Relaxed point defects in Zn3BeS4 (R3m)

Each is one defect in a periodic cell, named by the atoms that it adds and removes. Nearby atoms may have rearranged, and its site needn't be the most stable one. Unless it was free, the lattice is the bulk crystal's, which may come from another functional.

Zn in place of one S atom (Be7S27Zn22, charge +3, atomic moments summing to 0.5 μB), relaxed in r2SCAN:
56
Lattice="-9.3054 3.2235 0 -1.8611 9.6705 0 0 -4.298 -12.1981" pbc="T T T"
S -1.868 -3.257 -11.362
S -7.449 0 -11.353
S -5.606 3.242 -11.353
S -7.41 6.455 -11.359
S -3.686 0.014 -11.325
S -9.34 3.248 -11.317
S -1.865 3.177 -11.302
Zn -1.861 1.065 -10.018
Be -4.253 -0.308 -9.371
Be -8.775 2.914 -9.363
Be -1.859 3.852 -9.36
Be -7.442 0.006 -9.254
Be -5.53 3.24 -9.285
Be -7.457 6.398 -9.29
Be -3.76 6.485 -9.29
S -9.278 1.043 -8.632
S -5.621 1.077 -8.646
S -7.375 4.261 -8.637
S -3.725 4.391 -8.632
S -5.648 7.476 -8.638
S -9.288 7.572 -8.631
Zn -5.597 1.047 -6.294
Zn -9.261 1.084 -6.281
Zn -7.41 4.257 -6.285
Zn -3.706 4.343 -6.279
Zn -9.337 7.55 -6.277
Zn -5.635 7.519 -6.287
Zn -1.858 1.068 -5.806
S -1.865 -1.126 -5.493
S -7.424 2.144 -5.454
S -3.756 2.176 -5.5
S -9.254 5.383 -5.5
S -5.582 5.376 -5.487
S -1.862 5.393 -5.455
S -7.461 8.596 -5.466
Zn -3.747 2.15 -3.156
Zn -9.285 5.376 -3.159
Zn -5.591 5.38 -3.183
Zn -7.447 8.611 -3.153
Zn -7.437 2.145 -3.144
Zn -1.858 5.368 -3.146
Zn -3.725 8.557 -3.148
S -9.307 3.217 -2.337
S -5.585 3.243 -2.325
S -1.859 3.21 -2.342
S -3.723 6.422 -2.318
S -7.443 6.457 -2.326
S -9.311 9.669 -2.317
S -5.57 9.67 -2.349
Zn -1.859 3.114 -0.078
Zn -5.668 3.179 -0.068
Zn -9.31 3.308 -0.075
Zn -7.366 6.398 -0.068
Zn -3.812 6.498 -0.063
Zn -9.221 9.723 -0.063
Zn -5.586 9.661 -0.064

Zn in place of one S atom (Be7S27Zn22, charge -1, atomic moments summing to 0.6 μB), relaxed in r2SCAN:
56
Lattice="-9.3054 3.2235 0 -1.8611 9.6705 0 0 -4.298 -12.1981" pbc="T T T"
Zn -5.562 -1.132 -12.189
Zn -3.807 2.088 -11.985
S -1.874 -3.22 -11.405
S -7.428 -0.04 -11.383
S -9.322 3.205 -11.385
S -7.411 6.371 -11.384
S -1.867 3.213 -11.322
S -3.738 -0.087 -11.244
S -5.658 3.217 -11.235
Be -7.423 -0.034 -9.297
Be -9.321 3.199 -9.303
Be -1.849 3.211 -9.26
Be -7.44 6.401 -9.291
Be -3.735 6.418 -9.307
Be -3.731 -0.072 -9.2
Be -5.632 3.209 -9.192
S -9.293 1.048 -8.732
S -1.858 1.06 -8.655
S -9.275 7.499 -8.656
S -5.592 1.039 -8.595
S -7.491 4.276 -8.616
S -3.73 4.279 -8.644
S -5.588 7.451 -8.618
Zn -9.305 1.044 -6.433
Zn -5.59 1.044 -6.266
Zn -1.865 1.087 -6.341
Zn -7.5 4.252 -6.294
Zn -3.746 4.262 -6.312
Zn -5.582 7.443 -6.286
Zn -9.261 7.494 -6.333
S -1.841 -1.08 -5.609
S -1.842 5.347 -5.613
S -7.477 2.105 -5.457
S -5.623 5.289 -5.469
S -9.329 5.371 -5.45
S -3.72 2.114 -5.448
S -7.416 8.559 -5.447
Zn -1.965 5.934 -3.369
Zn -3.201 8.233 -3.369
Zn -3.619 2.002 -3.102
Zn -7.459 2.13 -3.107
Zn -5.688 5.203 -3.122
Zn -9.472 5.54 -3.115
Zn -7.329 8.565 -3.106
S -2.002 3.492 -2.363
S -5.317 9.439 -2.383
S -5.538 3.041 -2.295
S -9.274 3.347 -2.323
S -7.509 6.405 -2.305
S -9.23 9.627 -2.315
Zn -3.951 6.358 -2.075
Zn -1.897 3.252 -0.061
Zn -5.542 9.58 -0.071
Zn -7.444 6.419 0
Zn -1.878 9.641 -0.011
Zn -9.333 9.659 -0.005

Zn in place of one S atom (Be7S27Zn22, charge -3, atomic moments summing to 0.5 μB), loosely relaxed in r2SCAN:
56
Lattice="-9.3054 3.2235 0 -1.8611 9.6705 0 0 -4.298 -12.1981" pbc="T T T"
Zn -3.748 2.145 -12.135
S -1.859 -3.244 -11.383
S -7.422 -0.027 -11.357
S -9.305 3.194 -11.386
S -7.425 6.405 -11.367
S -3.723 -0.044 -11.276
S -1.819 3.209 -11.313
S -5.646 3.221 -11.183
Be -7.422 -0.027 -9.285
Be -9.32 3.202 -9.319
Be -1.834 3.214 -9.275
Be -7.446 6.413 -9.292
Be -3.729 6.41 -9.309
Be -3.722 -0.052 -9.235
Be -5.645 3.22 -9.179
S -9.294 1.053 -8.716
S -1.858 1.082 -8.656
S -3.713 4.277 -8.668
S -5.585 1.043 -8.585
S -7.528 4.274 -8.62
S -9.262 7.509 -8.641
S -5.585 7.472 -8.627
Zn -9.299 1.021 -6.4
Zn -1.864 1.132 -6.324
Zn -7.552 4.231 -6.296
Zn -3.708 4.262 -6.346
Zn -9.248 7.513 -6.303
Zn -5.573 7.467 -6.268
Zn -5.575 1.025 -6.248
S -1.825 -1.039 -5.658
S -5.644 5.264 -5.642
S -1.835 5.337 -5.594
S -7.467 2.091 -5.452
S -3.732 2.135 -5.426
S -9.32 5.388 -5.409
S -7.403 8.558 -5.402
Zn -5.045 5.014 -3.376
Zn -3.143 8.221 -3.383
Zn -2.59 5.734 -3.304
Zn -7.523 1.988 -3.073
Zn -3.665 2.052 -3.024
Zn -9.322 5.548 -3.01
Zn -7.365 8.563 -2.99
S -5.631 3.019 -2.306
S -9.228 3.353 -2.31
S -1.92 3.369 -2.323
S -7.318 6.364 -2.308
S -9.353 9.5 -2.338
S -5.395 9.555 -2.32
Zn -4.359 6.773 -2.074
Zn -1.884 3.221 -0.05
Zn -9.309 9.648 -0.07
Zn -5.558 3.204 -0.019
Zn -7.401 6.431 -0.033
Zn -5.568 9.582 -0.038
Zn -1.857 9.622 -0.027

Be in place of one S atom (Be8S27Zn21, charge +2), loosely relaxed in r2SCAN:
56
Lattice="-9.3054 3.2235 0 -1.8611 9.6705 0 0 -4.298 -12.1981" pbc="T T T"
S -3.766 -0.072 -11.376
S -7.622 -0.023 -11.407
S -9.323 3.26 -11.384
S -5.495 3.263 -11.367
S -1.918 3.307 -11.381
S -7.253 6.442 -11.399
Be -3.726 4.278 -10.777
Be -7.477 -0.017 -9.32
Be -3.711 0.031 -9.279
Be -5.73 3.146 -9.275
Be -1.726 3.195 -9.273
Be -9.34 3.257 -9.275
Be -7.406 6.435 -9.313
Be -3.722 6.52 -8.897
S -9.339 1.097 -8.68
S -5.609 1.062 -8.681
S -1.863 1.103 -8.667
S -7.465 4.292 -8.677
S -3.712 4.374 -8.694
S -9.255 7.519 -8.686
S -5.544 7.537 -8.666
Zn -9.305 1.117 -6.312
Zn -5.632 1.089 -6.331
Zn -1.845 1.097 -6.322
Zn -7.451 4.294 -6.333
Zn -9.27 7.521 -6.342
Zn -5.591 7.565 -6.303
Zn -3.721 4.308 -6.075
S -1.86 -1.049 -5.502
S -3.74 2.13 -5.507
S -7.458 2.177 -5.462
S -9.29 5.388 -5.504
S -5.603 5.405 -5.504
S -1.821 5.401 -5.519
S -7.442 8.626 -5.469
Zn -3.764 2.152 -3.182
Zn -9.267 5.386 -3.198
Zn -5.588 5.399 -3.177
Zn -1.853 5.412 -3.2
Zn -3.723 8.653 -3.193
Zn -7.471 2.212 -3.13
Zn -7.424 8.659 -3.14
S -1.858 3.234 -2.399
S -3.714 6.478 -2.365
S -9.341 3.281 -2.29
S -5.593 3.264 -2.327
S -7.43 6.497 -2.335
S -9.312 9.713 -2.326
S -5.549 9.714 -2.286
Zn -1.88 3.486 -0.173
Zn -3.699 6.315 -0.093
Zn -7.523 6.398 -0.067
Zn -9.101 9.69 -0.063
Zn -0.465 0.244 -0.007
Zn -5.717 3.213 -0.026
Zn -5.12 9.929 -0.006

Be in place of one S atom (Be8S27Zn21, charge +4), loosely relaxed in r2SCAN:
56
Lattice="-9.3054 3.2235 0 -1.8611 9.6705 0 0 -4.298 -12.1981" pbc="T T T"
S -3.709 0.013 -11.41
S -7.439 0.052 -11.438
S -1.889 3.249 -11.401
S -9.256 3.252 -11.412
S -5.543 3.253 -11.446
S -7.383 6.513 -11.431
Be -3.717 0.561 -9.457
Be -7.39 -0.022 -9.369
Be -9.687 3.015 -9.44
Be -5.641 3.2 -9.388
Be -7.42 6.424 -9.367
Be -1.633 3.223 -9.347
Be -3.602 6.403 -8.867
S -9.302 1.046 -8.74
S -1.847 1.142 -8.698
S -5.581 1.156 -8.735
S -3.718 4.345 -8.659
S -9.208 7.546 -8.73
S -7.272 4.381 -8.644
S -5.459 7.267 -8.627
Be -5.578 5.32 -7.813
Zn -9.252 1.094 -6.356
Zn -5.535 1.1 -6.39
Zn -9.239 7.537 -6.399
Zn -1.837 1.099 -6.325
Zn -7.521 4.249 -6.25
Zn -3.565 4.245 -6.229
Zn -5.528 7.63 -6.246
S -5.533 5.358 -5.639
S -1.766 5.406 -5.555
S -7.415 8.634 -5.566
S -1.775 -1.043 -5.547
S -7.392 2.127 -5.541
S -3.697 2.128 -5.512
S -9.297 5.416 -5.545
Zn -1.796 5.401 -3.255
Zn -7.43 8.648 -3.26
Zn -7.427 2.136 -3.235
Zn -3.728 2.182 -3.203
Zn -9.241 5.411 -3.235
Zn -3.676 8.573 -3.24
Zn -5.565 5.388 -3.14
S -5.521 9.687 -2.452
S -5.582 3.241 -2.393
S -1.828 3.228 -2.435
S -9.289 3.259 -2.436
S -3.676 6.442 -2.419
S -7.407 6.501 -2.413
S -9.273 9.687 -2.344
Zn -8.912 3.024 -0.267
Zn -1.826 3.726 -0.283
Zn -5.932 9.486 -0.289
Zn -5.577 3.279 -0.107
Zn -7.406 6.457 -0.126
Zn -3.728 6.474 -0.139
Zn -9.282 9.741 -0.043

Be in place of one S atom (Be8S27Zn21, charge -2), relaxed in r2SCAN:
56
Lattice="-9.3054 3.2235 0 -1.8611 9.6705 0 0 -4.298 -12.1981" pbc="T T T"
S -1.864 -3.199 -11.412
S -7.414 -0.006 -11.367
S -9.302 3.218 -11.41
S -7.426 6.413 -11.383
S -3.73 0.028 -11.318
S -1.856 3.228 -11.338
S -5.635 3.229 -11.219
Be -7.424 0.003 -9.288
Be -3.726 -0.013 -9.268
Be -9.315 3.226 -9.33
Be -1.848 3.237 -9.293
Be -7.443 6.434 -9.293
Be -3.738 6.446 -9.319
Be -5.63 3.24 -9.204
S -9.3 1.081 -8.709
S -1.85 1.091 -8.673
S -3.72 4.309 -8.662
S -5.585 1.072 -8.6
S -7.503 4.305 -8.631
S -9.285 7.538 -8.648
S -5.581 7.509 -8.63
Zn -9.322 1.072 -6.389
Zn -1.863 1.128 -6.352
Zn -5.592 1.063 -6.266
Zn -7.512 4.291 -6.306
Zn -3.741 4.293 -6.339
Zn -9.297 7.549 -6.311
Zn -5.572 7.478 -6.266
S -1.839 -1.017 -5.573
S -7.475 2.138 -5.466
S -5.631 5.3 -5.513
S -1.883 5.388 -5.545
S -3.725 2.141 -5.448
S -9.327 5.417 -5.443
S -7.43 8.585 -5.434
Zn -2.614 5.802 -3.31
Zn -3.173 8.347 -3.244
Zn -3.588 1.977 -3.08
Zn -7.46 2.064 -3.109
Zn -5.201 5.138 -3.118
Zn -9.311 5.604 -3.086
Zn -7.435 8.596 -3.059
S -1.941 3.431 -2.369
S -9.409 9.569 -2.363
S -5.534 2.989 -2.306
S -9.178 3.42 -2.31
S -7.284 6.398 -2.334
S -5.371 9.426 -2.346
Be -4.178 6.766 -2.167
Zn -1.907 3.28 -0.063
Zn -3.79 6.503 -0.123
Zn -9.337 9.681 -0.071
Zn -5.54 3.213 -0.004
Zn -7.397 6.451 -0.03
Zn -5.556 9.584 -0.025
Zn -11.157 12.872 -0.008

Be in place of one S atom (Be8S27Zn21, charge -4), relaxed in r2SCAN:
56
Lattice="-9.3054 3.2235 0 -1.8611 9.6705 0 0 -4.298 -12.1981" pbc="T T T"
S -1.852 -3.221 -11.383
S -7.451 0.007 -11.353
S -9.317 3.221 -11.375
S -7.442 6.443 -11.396
S -3.735 -0.032 -11.286
S -5.621 3.244 -11.268
S -1.835 3.236 -11.288
Be -7.435 0.006 -9.29
Be -3.73 -0.039 -9.265
Be -9.324 3.227 -9.315
Be -5.626 3.247 -9.253
Be -1.826 3.244 -9.276
Be -3.723 6.433 -9.318
Be -7.447 6.454 -9.329
S -9.302 1.08 -8.67
S -1.858 1.105 -8.654
S -7.502 4.301 -8.653
S -3.719 4.308 -8.66
S -5.585 7.493 -8.651
S -5.587 1.074 -8.608
S -9.246 7.536 -8.646
Zn -9.31 1.058 -6.311
Zn -5.589 1.072 -6.256
Zn -1.862 1.144 -6.316
Zn -7.497 4.255 -6.316
Zn -3.724 4.319 -6.324
Zn -9.231 7.517 -6.31
Zn -5.557 7.493 -6.307
S -1.851 -1.012 -5.624
S -5.632 5.327 -5.59
S -1.807 5.337 -5.609
S -3.738 2.181 -5.453
S -7.461 2.127 -5.438
S -9.296 5.385 -5.439
S -7.39 8.592 -5.43
Zn -2.229 5.512 -3.22
Zn -5.139 5.602 -3.222
Zn -3.843 8.237 -3.246
Zn -7.511 2.034 -3.012
Zn -3.808 2.29 -3.048
Zn -9.284 5.366 -3.022
Zn -7.325 8.579 -3.01
S -9.336 3.217 -2.341
S -1.845 3.232 -2.341
S -5.72 3.277 -2.339
S -7.415 6.414 -2.306
S -9.273 9.53 -2.349
S -5.519 9.799 -2.339
Be -3.652 6.525 -2.179
Zn -3.76 6.439 -0.157
Zn -5.576 3.255 -0.066
Zn -1.9 3.254 -0.065
Zn -5.57 9.628 -0.062
Zn -1.861 9.617 -0.072
Zn -9.356 9.678 -0.076
Zn -7.412 6.46 -0.041

Be in place of one S atom (Be8S27Zn21, charge +1, atomic moments summing to 0.6 μB), relaxed in r2SCAN:
56
Lattice="-9.3054 3.2235 0 -1.8611 9.6705 0 0 -4.298 -12.1981" pbc="T T T"
Zn -5.157 5.66 -12.138
S -3.649 -0.153 -11.413
S -7.6 -0.014 -11.413
S -5.494 3.153 -11.362
S -9.326 3.295 -11.396
S -1.93 3.378 -11.393
S -7.291 6.451 -11.395
Be -3.764 4.25 -10.828
Be -7.46 -0.022 -9.345
Be -3.692 0.006 -9.331
Be -5.734 3.103 -9.294
Be -1.73 3.195 -9.31
Be -9.329 3.262 -9.317
Be -7.404 6.424 -9.317
Be -3.723 6.503 -8.93
S -5.596 1.036 -8.675
S -9.337 1.095 -8.69
S -1.858 1.102 -8.679
S -7.451 4.277 -8.676
S -3.708 4.374 -8.706
S -9.252 7.511 -8.691
S -5.541 7.523 -8.658
Zn -9.281 7.531 -6.352
Zn -9.311 1.127 -6.323
Zn -5.623 1.085 -6.328
Zn -1.845 1.103 -6.34
Zn -7.45 4.302 -6.336
Zn -5.586 7.562 -6.294
Zn -3.718 4.304 -6.123
S -1.862 -1.038 -5.485
S -3.736 2.134 -5.505
S -7.456 2.18 -5.47
S -9.293 5.398 -5.513
S -5.596 5.399 -5.489
S -1.831 5.411 -5.53
S -7.444 8.621 -5.465
Zn -3.724 2.175 -3.165
Zn -9.326 5.407 -3.195
Zn -1.866 5.434 -3.194
Zn -3.724 8.672 -3.154
Zn -7.494 2.24 -3.125
Zn -5.592 5.409 -3.145
Zn -7.421 8.662 -3.124
S -1.868 3.293 -2.395
S -9.352 3.305 -2.266
S -5.593 3.262 -2.331
S -7.451 6.497 -2.335
S -3.722 6.496 -2.349
S -9.314 9.737 -2.344
S -5.557 9.728 -2.254
Zn -1.739 2.975 -0.064
Zn -3.62 6.251 -0.072
Zn -9.162 9.709 -0.067
Zn -0.646 0.643 -0.003
Zn -5.668 3.254 -0.008
Zn -7.523 6.428 -0.04

Be in place of one S atom (Be8S27Zn21, charge +3, atomic moments summing to 0.4 μB), loosely relaxed in r2SCAN:
56
Lattice="-9.3054 3.2235 0 -1.8611 9.6705 0 0 -4.298 -12.1981" pbc="T T T"
S -7.476 0.046 -11.464
S -5.5 3.261 -11.463
S -7.352 6.475 -11.452
S -3.695 -0.032 -11.444
S -9.305 3.242 -11.449
S -1.864 3.314 -11.433
Be -3.725 0.505 -9.489
Be -9.668 3.016 -9.473
Be -7.4 -0.002 -9.408
Be -5.577 3.222 -9.404
Be -1.583 3.187 -9.408
Be -7.403 6.457 -9.394
Be -3.632 6.413 -9.074
S -9.314 1.047 -8.752
S -1.846 1.131 -8.716
S -5.573 1.152 -8.744
S -7.259 4.391 -8.663
S -3.75 4.359 -8.673
S -5.478 7.299 -8.652
S -9.206 7.553 -8.739
Be -5.576 5.351 -7.827
Zn -9.263 1.08 -6.377
Zn -5.552 1.104 -6.392
Zn -9.243 7.544 -6.4
Zn -1.834 1.096 -6.337
Zn -7.519 4.238 -6.283
Zn -5.541 7.635 -6.254
Zn -3.572 4.25 -6.25
S -5.54 5.364 -5.656
S -9.288 5.415 -5.552
S -1.782 -1.048 -5.549
S -7.412 2.127 -5.532
S -3.701 2.129 -5.527
S -1.775 5.399 -5.538
S -7.42 8.641 -5.54
Zn -7.441 2.153 -3.201
Zn -3.702 2.166 -3.206
Zn -9.269 5.397 -3.228
Zn -1.797 5.381 -3.21
Zn -7.41 8.643 -3.207
Zn -3.67 8.615 -3.225
Zn -5.561 5.388 -3.118
S -5.569 3.234 -2.403
S -1.831 3.221 -2.391
S -9.287 3.266 -2.389
S -7.415 6.486 -2.405
S -3.672 6.459 -2.427
S -9.269 9.689 -2.36
S -5.516 9.693 -2.399
Zn -0.04 0.08 -0.113
Zn -5.621 3.25 -0.097
Zn -1.827 3.232 -0.127
Zn -3.665 6.44 -0.128
Zn -7.398 6.494 -0.092
Zn -9.285 9.748 -0.065
Zn -5.551 9.67 -0.135

Be in place of one S atom (Be8S27Zn21, charge -1, atomic moments summing to 0.6 μB), relaxed in r2SCAN:
56
Lattice="-9.3054 3.2235 0 -1.8611 9.6705 0 0 -4.298 -12.1981" pbc="T T T"
Zn -5.563 -1.151 -12.189
Zn -7.461 2.125 -12.181
S -1.884 -3.229 -11.408
S -7.443 -0.057 -11.397
S -9.326 3.212 -11.38
S -1.94 3.185 -11.405
S -7.43 6.365 -11.379
S -3.746 -0.026 -11.341
S -5.629 3.164 -11.247
Be -7.44 -0.04 -9.311
Be -3.742 -0.016 -9.268
Be -9.315 3.217 -9.3
Be -1.889 3.218 -9.326
Be -7.451 6.41 -9.28
Be -3.749 6.424 -9.307
Be -5.615 3.204 -9.202
S -9.292 1.051 -8.733
S -1.867 1.09 -8.702
S -9.314 7.511 -8.66
S -5.592 1.042 -8.613
S -7.472 4.291 -8.601
S -3.733 4.294 -8.629
S -5.598 7.489 -8.64
Zn -9.263 1.037 -6.432
Zn -1.851 1.162 -6.397
Zn -5.577 1.051 -6.281
Zn -7.435 4.321 -6.259
Zn -3.728 4.311 -6.279
Zn -5.586 7.45 -6.283
Zn -9.32 7.569 -6.313
S -1.818 -1.017 -5.716
S -7.447 2.145 -5.47
S -9.315 5.42 -5.475
S -1.876 5.409 -5.457
S -3.709 2.12 -5.443
S -5.572 5.338 -5.366
S -7.424 8.579 -5.433
Zn -3.048 8.409 -3.547
Zn -3.55 1.946 -3.11
Zn -7.383 2.174 -3.123
Zn -9.396 5.594 -3.143
Zn -2.358 5.994 -3.108
Zn -7.442 8.558 -3.079
Zn -5.344 5.352 -2.865
S -9.203 3.418 -2.354
S -1.967 3.453 -2.354
S -5.446 3.069 -2.302
S -7.435 6.394 -2.286
S -5.31 9.242 -2.329
S -9.35 9.665 -2.331
Be -4.208 7.159 -2.222
Zn -3.88 6.346 -0.192
Zn -1.895 3.236 -0.053
Zn -5.564 9.541 -0.003
Zn -1.894 9.619 -0.038
Zn -9.355 9.673 -0.019

Be in place of one S atom (Be8S27Zn21, charge -3, atomic moments summing to 0.6 μB), loosely relaxed in r2SCAN:
56
Lattice="-9.3054 3.2235 0 -1.8611 9.6705 0 0 -4.298 -12.1981" pbc="T T T"
S -1.86 -3.218 -11.394
S -7.426 0.005 -11.37
S -9.298 3.214 -11.394
S -7.423 6.42 -11.38
S -3.72 -0.014 -11.296
S -5.603 3.225 -11.254
S -1.825 3.234 -11.318
Be -7.424 0.005 -9.297
Be -3.724 -0.022 -9.261
Be -9.312 3.231 -9.324
Be -1.836 3.244 -9.285
Be -7.443 6.442 -9.302
Be -3.726 6.441 -9.316
Be -5.62 3.241 -9.24
S -9.294 1.081 -8.702
S -1.853 1.101 -8.665
S -3.711 4.309 -8.66
S -5.584 1.074 -8.603
S -7.497 4.302 -8.641
S -9.267 7.543 -8.642
S -5.579 7.5 -8.631
Zn -0.015 -2.169 -6.372
Zn -5.585 1.067 -6.262
Zn -1.865 1.133 -6.333
Zn -7.51 4.273 -6.312
Zn -3.726 4.316 -6.329
Zn -9.285 7.548 -6.301
Zn -5.559 7.497 -6.268
S -1.832 -1.014 -5.589
S -5.635 5.315 -5.56
S -7.473 2.128 -5.462
S -3.728 2.168 -5.456
S -9.318 5.405 -5.45
S -1.854 5.375 -5.545
S -7.415 8.59 -5.429
Zn -5.197 5.223 -3.187
Zn -2.495 5.736 -3.183
Zn -3.348 8.297 -3.234
Zn -7.503 2.039 -3.086
Zn -3.7 2.119 -3.066
Zn -9.345 5.531 -3.069
Zn -7.379 8.59 -3.027
S -9.362 9.552 -2.352
S -5.445 9.634 -2.356
S -5.639 3.093 -2.308
S -9.242 3.354 -2.325
S -1.921 3.374 -2.347
S -7.374 6.398 -2.343
Be -4.094 6.667 -2.177
Zn -3.696 6.439 -0.163
Zn -1.891 3.25 -0.06
Zn -7.385 6.462 -0.06
Zn -5.563 9.592 -0.065
Zn -9.325 9.672 -0.069
Zn -5.551 3.226 -0.015
Zn -11.162 12.864 -0.034
